Relaxed structures from a DFT study of the gas-phase protolysis TaF5 + (CH3)2NNH2 → Ta(CH3N(CH3)NH)F4 + HF

They can include metastable forms and fragments. Learned potentials proposed many of the starting structures.

A free molecule (2 C, 4 F, 7 H, 2 N and 1 Ta atoms, singlet), relaxed in ωB97X-D3(BJ):
16
pbc="F F F"
Ta 1.537 0.038 -0.95
C -1.067 -1.247 0.435
H -2.158 -1.098 0.362
H -0.814 -1.613 1.44
H -0.741 -1.984 -0.31
N -0.363 0.02 0.199
C -0.7 1.067 1.172
H -0.117 1.967 0.942
H -1.779 1.295 1.128
H -0.44 0.714 2.179
N -0.363 0.453 -1.148
H -1.25 0.619 -1.603
F 1.399 -1.758 -1.569
F 2.374 0.497 -2.567
F 2.441 -0.703 0.541
F 2.042 1.734 -0.249

The reactants' complex (2 C, 5 F, 8 H, 2 N and 1 Ta atoms, singlet), relaxed in ωB97X-D3(BJ):
18
pbc="F F F"
Ta 1.679 -0.046 -0.753
F 2.181 0.964 0.759
F 0.755 -1.082 -2.049
F 1.045 1.551 -1.561
F 3.334 -0.072 -1.608
F 1.895 -1.603 0.29
C -0.63 1.088 1.157
H -1.683 1.14 1.471
H 0.022 0.86 2.008
H -0.322 2.049 0.725
N -0.482 0.028 0.136
C -0.895 -1.269 0.715
H -0.781 -2.055 -0.042
H -1.948 -1.204 1.03
H -0.247 -1.505 1.567
N -1.459 0.331 -0.9
H -1.143 1.2 -1.326
H -1.321 -0.375 -1.62
